Relaxed structures: P41212 SiO2(101) on Fm-3m CaF2(111)

2 cells of SiO2(101) on 7 of CaF2(111), with [1-1-1] along [2-31]; the film is strained by +4.0% and +2.5% in the plane and +0.6% along its normal. The learned potential PET-MAD placed the film on the substrate, for up to three pairs of terminations. DFT then relaxed up to 6 Å on each side of the interface, with the rest of the substrate held and the rest of the film rigid, and the same atoms of each slab alone.

The interface (42 Ca, 84 F, 80 O and 40 Si atoms), relaxed in r2SCAN+rVV10:
246
Lattice="-1.9187 9.9698 0 -7.6747 -6.6465 0 0 0 51.84" pbc="T T F"
F -5.752 -3.321 6.701
F -7.67 0.002 6.701
F -3.833 0.002 6.701
F -9.589 3.325 6.701
F -5.752 3.325 6.701
F -1.914 3.325 6.701
F -3.833 6.649 6.701
Ca -7.673 -2.217 7.51
Ca -3.835 -2.217 7.51
Ca -5.754 1.106 7.51
Ca -1.917 1.106 7.51
Ca -7.673 4.429 7.51
Ca -3.835 4.429 7.51
Ca -1.917 7.753 7.51
F -7.67 -4.431 8.3
F -5.752 -1.108 8.3
F -1.914 -1.108 8.3
F -7.67 2.216 8.3
F -3.833 2.216 8.3
F -5.752 5.539 8.3
F -1.914 5.539 8.3
F -7.674 -2.216 9.843
F -3.837 -2.216 9.843
F -5.756 1.107 9.843
F -1.918 1.107 9.843
F -7.674 4.431 9.843
F -3.837 4.43 9.843
F -1.918 7.754 9.843
Ca -7.678 -4.432 10.627
Ca -5.76 -1.108 10.627
Ca -1.922 -1.108 10.627
Ca -7.678 2.215 10.627
Ca -3.841 2.215 10.627
Ca -5.76 5.538 10.627
Ca -1.922 5.538 10.627
F -5.756 -3.325 11.415
F -7.675 -0.002 11.415
F -3.837 -0.002 11.415
F -5.756 3.322 11.415
F -1.919 3.322 11.415
F -3.837 6.645 11.415
F -1.919 9.968 11.415
F -7.675 -4.431 12.986
F -5.756 -1.108 12.986
F -1.919 -1.108 12.986
F -7.675 2.216 12.986
F -3.837 2.216 12.986
F -5.756 5.539 12.986
F -1.919 5.539 12.986
Ca -5.756 -3.323 13.77
Ca -7.675 0 13.77
Ca -3.837 0 13.77
Ca 0 0 13.77
Ca -5.756 3.323 13.77
Ca -1.919 3.323 13.77
Ca -3.837 6.646 13.77
F -7.675 -2.216 14.553
F -3.837 -2.216 14.553
F -5.756 1.108 14.553
F -1.919 1.108 14.553
F -7.675 4.431 14.553
F -3.837 4.431 14.553
F -1.919 7.754 14.553
F -5.756 -3.323 16.12
F -7.675 0 16.12
F -3.837 0 16.12
F 0 0 16.12
F -5.756 3.323 16.12
F -1.919 3.323 16.12
F -3.837 6.646 16.12
Ca -7.675 -2.216 16.903
Ca -3.837 -2.216 16.903
Ca -5.756 1.108 16.903
Ca -1.919 1.108 16.903
Ca -7.675 4.431 16.903
Ca -3.837 4.431 16.903
Ca -1.919 7.754 16.903
F -7.675 -4.431 17.686
F -5.756 -1.108 17.686
F -1.919 -1.108 17.686
F -7.675 2.216 17.686
F -3.837 2.216 17.686
F -5.756 5.539 17.686
F -1.919 5.539 17.686
F -7.701 -2.208 19.237
F -3.828 -2.236 19.233
F -5.745 1.126 19.243
F -1.926 1.127 19.265
F -7.678 4.4 19.254
F -3.841 4.436 19.256
F -1.919 7.78 19.255
Ca -7.691 -4.421 20.039
Ca -5.778 -1.128 19.986
Ca -1.925 -1.096 20.036
Ca -5.767 5.551 20.007
Ca -1.911 5.596 20.032
Ca -7.663 2.198 20.051
Ca -3.818 2.167 20.093
F -5.799 -3.376 20.773
F -3.864 -0.071 20.751
F -7.642 0.021 20.816
F -0.014 0.02 20.826
F -5.72 3.336 20.823
F -1.954 3.442 20.82
F -3.835 6.664 20.845
F -5.797 -1.281 22.242
F -5.835 5.592 22.321
F -7.746 -4.412 22.404
F -1.9 -1.085 22.427
F -1.821 5.748 22.442
F -7.883 2.221 22.467
F -2.849 1.652 22.59
F -5.54 1.348 22.714
Ca -3.98 -0.196 23.093
Ca -0.052 0.027 23.141
Ca -5.948 3.48 23.061
Ca -1.84 3.533 23.092
Ca -5.797 -3.289 23.242
Ca -7.392 0.012 23.242
Ca -3.827 6.646 23.163
F -3.887 4.334 23.666
F -3.773 -2.358 23.93
F -7.833 4.53 23.948
F -7.7 -2.192 24.014
O -2.175 7.906 24.501
O -5.541 -0.366 24.809
F -1.543 1.88 25.023
F -6.268 3.013 25.286
Si -2.118 7.529 26.043
O -5.576 -2.704 26.18
Si -5.187 -1.086 26.16
O -2.772 6.026 26.274
O -3.597 -1.005 26.574
O -8.24 0.84 26.565
Si -1.301 2.161 26.602
O -4.408 3.958 26.702
O -7.395 -4.558 26.784
Si -5.952 3.563 26.756
O -1.856 3.628 26.915
O -2.931 8.574 27.003
Si -3.05 4.707 27.15
O -6.825 4.853 27.104
Si -5.972 -3.895 27.185
O -6 -0.376 27.395
O -2.065 0.994 27.383
Si -2.342 -0.623 27.494
Si -7.028 0.833 27.627
O -6.266 2.286 27.665
O -6.062 -3.312 28.684
O -3.174 5.087 28.705
O -2.643 -0.964 29.046
O -7.601 0.65 29.118
Si -6.445 -3.614 30.223
Si -3.564 4.702 30.224
O -6.723 -5.207 30.318
O -3.836 3.104 30.311
Si -2.269 -0.689 30.6
Si -7.066 0.973 30.6
O -7.772 -2.788 30.653
O -5.455 1.019 30.744
O -4.894 5.52 30.653
O -2.577 9.327 30.744
O -5.209 -3.141 31.149
O -2.864 0.744 31.057
O -7.66 2.406 31.057
O -2.331 5.167 31.149
Si -4.101 1.776 31.203
Si -8.898 3.437 31.203
O -2.876 -1.898 31.494
O -7.673 -0.237 31.494
Si -8.458 -1.655 31.581
Si -5.58 6.653 31.581
O -7.096 -6.059 32.737
O -4.218 2.25 32.737
O -8.437 -2.178 33.104
O -5.559 6.131 33.104
O -4.82 0.251 34.347
Si -4.557 1.851 34.26
Si -9.354 3.513 34.26
O -1.942 8.559 34.347
Si -8.053 -1.877 34.639
Si -5.175 6.431 34.639
O -1.085 1.008 34.692
O -5.882 2.67 34.692
O -6.443 -1.831 34.783
O -3.565 6.477 34.783
O -3.851 -2.106 35.096
O -8.648 -0.444 35.096
Si -5.089 -1.074 35.242
O -3.318 2.317 35.188
O -8.115 3.978 35.188
Si -2.211 7.234 35.242
O -0.985 3.56 35.533
O -5.782 5.221 35.533
Si -1.771 2.141 35.62
Si -6.568 3.803 35.62
O -5.205 -0.601 36.776
O -2.327 7.708 36.776
O -1.749 1.619 37.144
O -6.546 3.281 37.144
Si -5.545 -0.999 38.3
Si -2.667 7.309 38.3
O -5.807 -2.599 38.387
O -2.929 5.709 38.387
O -6.869 -0.18 38.732
Si -1.365 1.919 38.678
Si -6.162 3.581 38.678
O -3.991 8.128 38.732
O -7.43 -4.681 38.822
O -4.552 3.627 38.822
O -1.96 3.353 39.136
O -6.757 5.014 39.136
O -4.305 -0.533 39.228
O -9.102 1.128 39.228
Si -6.076 -3.924 39.282
Si -3.198 4.384 39.282
Si -2.755 -0.704 39.646
O -1.971 0.715 39.584
Si -7.552 0.958 39.646
O -6.768 2.377 39.584
O -6.19 -3.49 40.816
O -3.312 4.818 40.816
O -2.711 -1.142 41.207
O -7.507 0.519 41.207
Si -6.606 -3.442 42.365
Si -3.728 4.866 42.365
O -7.853 -2.465 42.518
O -4.975 5.843 42.518
O -7.119 -5.037 42.698
O -4.241 3.271 42.698
Si -2.567 -0.773 42.754
Si -7.364 0.889 42.754
Si -4.358 1.75 42.94
Si -9.155 3.412 42.94
O -3.114 0.797 42.957
O -7.91 2.458 42.957
O -0.953 -0.607 43.086
O -5.75 1.055 43.086
O -5.359 -3.113 43.269
O -2.481 5.195 43.269
O -3.216 -1.796 43.746
O -8.012 -0.134 43.746
Si -8.617 -1.719 43.811
Si -5.739 6.589 43.811
O -8.465 -2.496 45.127
O -5.587 5.812 45.127

The strained slab of P41212 SiO2(101) alone (80 O and 40 Si atoms), relaxed in r2SCAN+rVV10:
120
Lattice="-1.9187 9.9698 0 -7.6747 -6.6465 0 0 0 33.6" pbc="T T F"
O -5.166 -0.112 6.829
O -2.286 8.203 6.828
O -5.795 -2.58 8.028
Si -5.073 -1.032 8.041
O -2.913 5.734 8.03
Si -2.193 7.283 8.041
O -3.582 -1.501 8.62
O -8.377 0.167 8.618
O -7.447 -4.573 8.664
O -4.567 3.741 8.66
Si -1.318 1.942 8.79
Si -6.111 3.604 8.791
O -2.09 3.294 8.868
O -6.888 4.952 8.871
Si -6.048 -3.765 9.016
O -1.96 0.564 9.023
O -6.748 2.224 9.026
Si -3.168 4.547 9.015
Si -2.307 -1.051 9.434
O -5.826 -0.342 9.39
Si -7.102 0.61 9.434
O -2.946 7.971 9.391
O -6.102 -3.34 10.567
O -3.224 4.969 10.567
O -2.715 -0.91 10.995
O -7.511 0.751 10.995
Si -6.437 -3.608 12.126
Si -3.559 4.7 12.126
O -6.715 -5.202 12.22
O -3.837 3.106 12.22
Si -2.261 -0.684 12.506
Si -7.058 0.977 12.506
O -7.765 -2.783 12.559
O -4.887 5.525 12.559
O -5.448 1.023 12.65
O -2.57 9.332 12.65
O -2.856 0.749 12.963
O -7.653 2.411 12.963
O -5.202 -3.137 13.055
Si -4.094 1.78 13.109
Si -8.891 3.442 13.109
O -2.324 5.171 13.055
O -2.869 -1.894 13.4
O -7.665 -0.232 13.4
Si -8.451 -1.651 13.487
Si -5.573 6.657 13.487
O -7.088 -6.054 14.643
O -4.21 2.254 14.643
O -8.429 -2.173 15.011
O -5.551 6.135 15.011
Si -4.55 1.856 16.167
Si -9.347 3.517 16.167
O -4.813 0.256 16.254
O -1.935 8.564 16.254
Si -8.045 -1.873 16.546
Si -5.167 6.435 16.546
O -1.078 1.013 16.599
O -5.874 2.675 16.599
O -6.435 -1.826 16.689
O -3.557 6.482 16.689
O -3.844 -2.101 17.003
O -8.64 -0.439 17.003
Si -5.081 -1.07 17.149
O -3.311 2.321 17.095
O -8.107 3.983 17.095
Si -2.203 7.239 17.149
O -0.978 3.564 17.439
O -5.775 5.226 17.439
Si -1.764 2.146 17.526
Si -6.56 3.808 17.526
O -5.197 -0.596 18.683
O -2.319 7.712 18.683
O -1.742 1.624 19.05
O -6.538 3.285 19.05
Si -5.537 -0.994 20.206
Si -2.659 7.314 20.206
O -5.8 -2.594 20.293
O -2.922 5.714 20.293
O -6.862 -0.175 20.638
Si -1.358 1.924 20.585
Si -6.155 3.585 20.585
O -3.984 8.133 20.638
O -7.423 -4.676 20.729
O -4.545 3.632 20.729
O -1.953 3.357 21.042
O -6.749 5.019 21.042
O -4.298 -0.529 21.134
O -9.095 1.133 21.134
Si -6.069 -3.92 21.188
Si -3.191 4.388 21.188
O -1.964 0.72 21.49
O -6.76 2.382 21.49
Si -2.748 -0.699 21.552
Si -7.544 0.962 21.552
O -6.183 -3.485 22.723
O -3.305 4.823 22.723
O -2.703 -1.138 23.113
O -7.5 0.524 23.113
Si -6.599 -3.437 24.271
Si -3.721 4.871 24.271
O -7.846 -2.46 24.424
O -4.968 5.848 24.424
O -7.112 -5.032 24.605
O -4.234 3.276 24.605
Si -2.56 -0.768 24.661
Si -7.356 0.894 24.661
Si -4.351 1.755 24.846
Si -9.148 3.416 24.846
O -3.106 0.801 24.863
O -7.903 2.463 24.863
O -0.946 -0.602 24.992
O -5.742 1.059 24.992
O -5.351 -3.109 25.175
O -2.473 5.199 25.175
O -3.208 -1.791 25.652
Si -8.609 -1.715 25.718
O -8.005 -0.13 25.652
Si -5.731 6.594 25.718
O -8.457 -2.491 27.034
O -5.579 5.817 27.034
